Relaxed surfaces of MnMgGa2 (P4/mmm)

Miller indices refer to the conventional cell with roughly a = 2.9 Å, c = 7.7 Å. A slab's termination, or an adsorbate's site, needn't be the most stable one. Unless it was free, the lattice is the bulk crystal's, which may come from another functional.

A (102) slab (16 Ga, 8 Mg and 8 Mn atoms), relaxed in r2SCAN:
32
Lattice="2.8812 0 0 0 19.4176 0 0 0 21.4767" pbc="T T F"
Ga 1.441 0.534 7.087
Mg 0 3.155 7.052
Ga 1.441 10.243 7.087
Mg 0 12.864 7.052
Mn 0 7.925 7.243
Mn 0 17.634 7.243
Ga 1.441 5.683 7.3
Ga 1.441 15.392 7.3
Mg 0 1.486 9.544
Ga 1.441 8.629 9.473
Mg 0 11.195 9.544
Ga 1.441 18.337 9.473
Ga 1.441 4.082 9.55
Ga 1.441 13.791 9.55
Mn 0 6.363 9.668
Mn 0 16.072 9.668
Mn 0 4.504 11.809
Mn 0 14.213 11.809
Ga 1.441 6.785 11.927
Mg 0 9.381 11.933
Ga 1.441 16.494 11.927
Mg 0 19.09 11.933
Ga 1.441 2.238 12.003
Ga 1.441 11.947 12.003
Mn 0 2.942 14.234
Ga 1.441 5.184 14.177
Mn 0 12.651 14.234
Ga 1.441 14.893 14.177
Ga 1.441 0.624 14.39
Mg 0 7.712 14.425
Ga 1.441 10.333 14.39
Mg 0 17.421 14.425

A (102) slab with H added as an adsorbate (48 Ga, 1 H, 24 Mg and 24 Mn atoms, net moment 0.4 μB), relaxed in r2SCAN with the first 48 atoms held:
97
Lattice="8.6437 0 0 0 19.4176 0 0 0 21.4767" pbc="T T F"
Ga 1.441 0.534 5.837
Ga 4.322 0.534 5.837
Ga 7.203 0.534 5.837
Mg 0 3.155 5.802
Mg 2.881 3.155 5.802
Mg 5.762 3.155 5.802
Ga 1.441 10.243 5.837
Ga 4.322 10.243 5.837
Ga 7.203 10.243 5.837
Mg 0 12.864 5.802
Mg 2.881 12.864 5.802
Mg 5.762 12.864 5.802
Mn 0 7.925 5.993
Mn 2.881 7.925 5.993
Mn 5.762 7.925 5.993
Mn 0 17.634 5.993
Mn 2.881 17.634 5.993
Mn 5.762 17.634 5.993
Ga 1.441 5.683 6.05
Ga 4.322 5.683 6.05
Ga 7.203 5.683 6.05
Ga 1.441 15.392 6.05
Ga 4.322 15.392 6.05
Ga 7.203 15.392 6.05
Ga 1.441 8.629 8.223
Ga 4.322 8.629 8.223
Ga 7.203 8.629 8.223
Ga 1.441 18.337 8.223
Ga 4.322 18.337 8.223
Ga 7.203 18.337 8.223
Mg 0 1.486 8.294
Mg 2.881 1.486 8.294
Mg 5.762 1.486 8.294
Ga 1.441 4.082 8.3
Ga 4.322 4.082 8.3
Ga 7.203 4.082 8.3
Mg 0 11.195 8.294
Mg 2.881 11.195 8.294
Mg 5.762 11.195 8.294
Ga 1.441 13.791 8.3
Ga 4.322 13.791 8.3
Ga 7.203 13.791 8.3
Mn 0 6.363 8.418
Mn 2.881 6.363 8.418
Mn 5.762 6.363 8.418
Mn 0 16.072 8.418
Mn 2.881 16.072 8.418
Mn 5.762 16.072 8.418
Mn 0.018 4.505 10.597
Mn 2.863 4.505 10.597
Mn 5.763 4.491 10.575
Ga 1.441 6.84 10.607
Mn 2.882 14.201 10.571
Mn 5.763 14.205 10.565
Mn 8.643 14.201 10.571
Ga 4.318 6.781 10.686
Ga 7.206 6.781 10.686
Mg 2.885 9.39 10.678
Mg 5.762 9.363 10.678
Mg 8.64 9.39 10.678
Ga 1.441 16.485 10.68
Ga 4.325 16.491 10.677
Ga 7.2 16.491 10.677
Mg 2.884 19.066 10.663
Mg 5.762 19.095 10.687
Mg 8.64 19.066 10.663
Ga 1.44 2.204 10.759
Ga 4.306 2.224 10.787
Ga 7.219 2.224 10.787
Ga 1.441 11.928 10.763
Ga 4.325 11.93 10.761
Ga 7.201 11.93 10.761
Ga 1.441 5.29 12.836
Ga 4.325 14.887 12.946
Ga 7.2 14.887 12.946
Mn 0.02 2.92 13.019
Mn 2.861 2.919 13.018
Mn 5.762 2.937 13.015
Ga 4.305 5.171 12.961
Ga 7.22 5.172 12.961
Mn 2.883 12.641 13.002
Mn 5.763 12.648 12.989
Mn 8.642 12.64 13.002
Ga 1.441 14.881 12.955
Ga 1.441 0.536 13.083
Ga 4.295 0.601 13.133
Ga 7.23 0.601 13.133
Ga 1.441 10.314 13.141
Ga 4.332 10.312 13.13
Ga 7.193 10.312 13.13
Mg 2.887 7.725 13.176
Mg 5.762 7.677 13.175
Mg 8.638 7.725 13.176
Mg 2.883 17.383 13.167
Mg 5.763 17.416 13.173
Mg 8.642 17.382 13.167
H 1.441 3.448 13.954

A (102) slab with N added as an adsorbate (48 Ga, 24 Mg, 24 Mn and 1 N atoms, net moment 0.5 μB), relaxed in r2SCAN with the first 48 atoms held:
97
Lattice="8.6437 0 0 0 19.4176 0 0 0 21.4767" pbc="T T F"
Ga 1.441 0.534 5.837
Ga 4.322 0.534 5.837
Ga 7.203 0.534 5.837
Mg 0 3.155 5.802
Mg 2.881 3.155 5.802
Mg 5.762 3.155 5.802
Ga 1.441 10.243 5.837
Ga 4.322 10.243 5.837
Ga 7.203 10.243 5.837
Mg 0 12.864 5.802
Mg 2.881 12.864 5.802
Mg 5.762 12.864 5.802
Mn 0 7.925 5.993
Mn 2.881 7.925 5.993
Mn 5.762 7.925 5.993
Mn 0 17.634 5.993
Mn 2.881 17.634 5.993
Mn 5.762 17.634 5.993
Ga 1.441 5.683 6.05
Ga 4.322 5.683 6.05
Ga 7.203 5.683 6.05
Ga 1.441 15.392 6.05
Ga 4.322 15.392 6.05
Ga 7.203 15.392 6.05
Ga 1.441 8.629 8.223
Ga 4.322 8.629 8.223
Ga 7.203 8.629 8.223
Ga 1.441 18.337 8.223
Ga 4.322 18.337 8.223
Ga 7.203 18.337 8.223
Mg 0 1.486 8.294
Mg 2.881 1.486 8.294
Mg 5.762 1.486 8.294
Ga 1.441 4.082 8.3
Ga 4.322 4.082 8.3
Ga 7.203 4.082 8.3
Mg 0 11.195 8.294
Mg 2.881 11.195 8.294
Mg 5.762 11.195 8.294
Ga 1.441 13.791 8.3
Ga 4.322 13.791 8.3
Ga 7.203 13.791 8.3
Mn 0 6.363 8.418
Mn 2.881 6.363 8.418
Mn 5.762 6.363 8.418
Mn 0 16.072 8.418
Mn 2.881 16.072 8.418
Mn 5.762 16.072 8.418
Mn 0.006 4.501 10.6
Mn 2.875 4.501 10.6
Mn 5.762 4.495 10.557
Ga 1.441 6.819 10.644
Mn 0.003 14.205 10.563
Mn 2.878 14.205 10.563
Mn 5.762 14.206 10.569
Mg 5.762 19.068 10.631
Ga 4.319 6.792 10.684
Ga 7.206 6.792 10.684
Mg 2.884 9.388 10.673
Mg 5.762 9.371 10.676
Mg 8.641 9.388 10.673
Ga 1.441 16.513 10.697
Ga 4.312 16.491 10.671
Ga 7.213 16.491 10.671
Mg 0.003 19.092 10.715
Mg 2.879 19.092 10.715
Ga 1.441 2.239 10.766
Ga 4.308 2.226 10.782
Ga 7.217 2.226 10.782
Ga 1.441 11.938 10.752
Ga 4.322 11.931 10.75
Ga 7.203 11.931 10.75
Ga 1.441 5.272 12.847
Ga 1.441 14.856 12.935
Ga 4.324 14.862 12.944
Ga 7.201 14.862 12.944
Mn 5.762 2.982 12.953
Ga 4.319 5.204 12.972
Ga 7.206 5.204 12.972
Mn 2.884 12.628 12.987
Mn 5.762 12.631 12.985
Mn 8.641 12.628 12.987
Ga 4.407 0.592 13.071
Ga 7.118 0.592 13.071
Mn 2.918 2.92 13.147
Mn 8.607 2.92 13.147
Ga 1.441 10.32 13.129
Ga 4.325 10.31 13.133
Ga 7.2 10.31 13.133
Mg 5.762 17.354 13.113
Mg 2.886 7.73 13.177
Mg 5.762 7.704 13.181
Mg 8.639 7.73 13.177
Mg 2.891 17.316 13.216
Mg 8.634 17.316 13.216
Ga 1.441 0.297 13.366
N 1.441 2.086 13.945

A (102) slab (48 Ga, 24 Mg and 24 Mn atoms), relaxed in r2SCAN with the first 48 atoms held:
96
Lattice="8.6437 0 0 0 19.4176 0 0 0 21.4767" pbc="T T F"
Ga 1.441 0.534 5.837
Ga 4.322 0.534 5.837
Ga 7.203 0.534 5.837
Mg 0 3.155 5.802
Mg 2.881 3.155 5.802
Mg 5.762 3.155 5.802
Ga 1.441 10.243 5.837
Ga 4.322 10.243 5.837
Ga 7.203 10.243 5.837
Mg 0 12.864 5.802
Mg 2.881 12.864 5.802
Mg 5.762 12.864 5.802
Mn 0 7.925 5.993
Mn 2.881 7.925 5.993
Mn 5.762 7.925 5.993
Mn 0 17.634 5.993
Mn 2.881 17.634 5.993
Mn 5.762 17.634 5.993
Ga 1.441 5.683 6.05
Ga 4.322 5.683 6.05
Ga 7.203 5.683 6.05
Ga 1.441 15.392 6.05
Ga 4.322 15.392 6.05
Ga 7.203 15.392 6.05
Ga 1.441 8.629 8.223
Ga 4.322 8.629 8.223
Ga 7.203 8.629 8.223
Ga 1.441 18.337 8.223
Ga 4.322 18.337 8.223
Ga 7.203 18.337 8.223
Mg 0 1.486 8.294
Mg 2.881 1.486 8.294
Mg 5.762 1.486 8.294
Ga 1.441 4.082 8.3
Ga 4.322 4.082 8.3
Ga 7.203 4.082 8.3
Mg 0 11.195 8.294
Mg 2.881 11.195 8.294
Mg 5.762 11.195 8.294
Ga 1.441 13.791 8.3
Ga 4.322 13.791 8.3
Ga 7.203 13.791 8.3
Mn 0 6.363 8.418
Mn 2.881 6.363 8.418
Mn 5.762 6.363 8.418
Mn 0 16.072 8.418
Mn 2.881 16.072 8.418
Mn 5.762 16.072 8.418
Mn 0.001 4.493 10.571
Mn 2.881 4.493 10.571
Mn 5.762 4.495 10.57
Mn 0 14.205 10.572
Mn 2.881 14.205 10.572
Mn 5.762 14.203 10.57
Ga 1.441 6.784 10.681
Ga 4.321 6.784 10.682
Ga 7.204 6.784 10.682
Mg 0 9.371 10.677
Mg 2.881 9.371 10.677
Mg 5.762 9.371 10.677
Ga 1.441 16.497 10.682
Ga 4.323 16.493 10.681
Ga 7.202 16.493 10.681
Mg 0 19.081 10.677
Mg 2.882 19.081 10.677
Mg 5.762 19.08 10.675
Ga 1.441 2.215 10.765
Ga 4.322 2.219 10.762
Ga 7.203 2.219 10.762
Ga 1.441 11.928 10.762
Ga 4.322 11.926 10.763
Ga 7.203 11.926 10.763
Mn 0.002 2.931 13
Mn 2.88 2.931 13
Mn 5.762 2.935 12.994
Ga 1.441 5.182 12.953
Ga 4.32 5.179 12.951
Ga 7.204 5.179 12.951
Mn 0 12.642 12.997
Mn 2.881 12.642 12.997
Mn 5.762 12.643 12.998
Ga 1.441 14.889 12.952
Ga 4.32 14.89 12.951
Ga 7.205 14.89 12.951
Ga 1.441 0.6 13.141
Ga 4.33 0.6 13.129
Ga 7.195 0.6 13.129
Ga 1.441 10.308 13.131
Ga 4.322 10.307 13.131
Ga 7.203 10.307 13.131
Mg 0 7.695 13.17
Mg 2.882 7.695 13.17
Mg 5.762 7.694 13.169
Mg 0.001 17.408 13.172
Mg 2.88 17.408 13.172
Mg 5.762 17.4 13.169
